Relaxed structures: Rb2MgCl2Br2

Films of Rb2MgCl2Br2 were cut with (001) or (100) faces. Each has the bulk's composition, and bare surfaces. Indices refer to the conventional cell of the ordered crystal (I4/mmm). The in-plane lattice was held at the bulk's, and all atoms relaxed.

The (001) surface of Rb2MgCl2Br2 (I4/mmm), 8.4 Å film, relaxed in HSE06 (VASP):
7
Lattice="5.0562 0 0 0 5.0562 0 0 0 18.325" pbc="T T F"
Br 2.528 2.528 6.49
Rb 0 0 6.823
Cl 2.528 0 9.162
Cl 0 2.528 9.162
Mg 2.528 2.528 9.162
Rb 0 0 11.502
Br 2.528 2.528 11.835

The (001) surface of Rb2MgCl2Br2 (I4/mmm), 8.4 Å film, relaxed in PBEsol (VASP):
7
Lattice="4.9942 0 0 0 4.9942 0 0 0 18.325" pbc="T T F"
Br 2.497 2.497 6.503
Rb 0 0 6.865
Cl 2.497 0 9.162
Cl 0 2.497 9.162
Mg 2.497 2.497 9.162
Rb 0 0 11.46
Br 2.497 2.497 11.822

The (001) surface of Rb2MgCl2Br2 (I4/mmm), 8.4 Å film, relaxed in r2SCAN (VASP):
7
Lattice="5.0238 0 0 0 5.0238 0 0 0 18.325" pbc="T T F"
Br 2.512 2.512 6.484
Rb 0 0 6.83
Cl 2.512 0 9.162
Cl 0 2.512 9.162
Mg 2.512 2.512 9.162
Rb 0 0 11.495
Br 2.512 2.512 11.841

The (001) surface of Rb2MgCl2Br2 (I4/mmm), 8.4 Å film, relaxed in optPBE-vdW (VASP):
7
Lattice="5.0502 0 0 0 5.0502 0 0 0 18.325" pbc="T T F"
Br 2.525 2.525 6.445
Rb 0 0 6.793
Cl 2.525 0 9.162
Cl 0 2.525 9.162
Mg 2.525 2.525 9.162
Rb 0 0 11.532
Br 2.525 2.525 11.88

The (100) surface of Rb2MgCl2Br2 (I4/mmm), 12.5 Å film, relaxed in optPBE-vdW (VASP):
35
Lattice="17.1139 0 0 0 5.0502 0 0 0 22.9884" pbc="T T F"
Cl 8.557 0 6.299
Cl 0 0 6.391
Br 5.91 2.525 6.366
Br 11.203 2.525 6.366
Mg 8.557 2.525 6.54
Rb 2.453 2.525 6.612
Rb 14.661 2.525 6.612
Mg 0 0 8.894
Rb 6.221 0 8.878
Rb 10.893 0 8.878
Br 2.729 0 8.978
Br 14.385 0 8.978
Cl 0 2.525 8.976
Cl 8.557 2.525 8.999
Cl 0 0 11.494
Cl 8.557 0 11.494
Rb 2.387 2.525 11.494
Br 5.829 2.525 11.494
Mg 8.557 2.525 11.494
Br 11.285 2.525 11.494
Rb 14.727 2.525 11.494
Br 2.729 0 14.01
Br 14.385 0 14.01
Cl 0 2.525 14.012
Cl 8.557 2.525 13.99
Mg 0 0 14.094
Rb 6.221 0 14.11
Rb 10.893 0 14.11
Rb 2.453 2.525 16.376
Mg 8.557 2.525 16.448
Rb 14.661 2.525 16.376
Cl 0 0 16.597
Br 5.91 2.525 16.623
Br 11.203 2.525 16.623
Cl 8.557 0 16.69
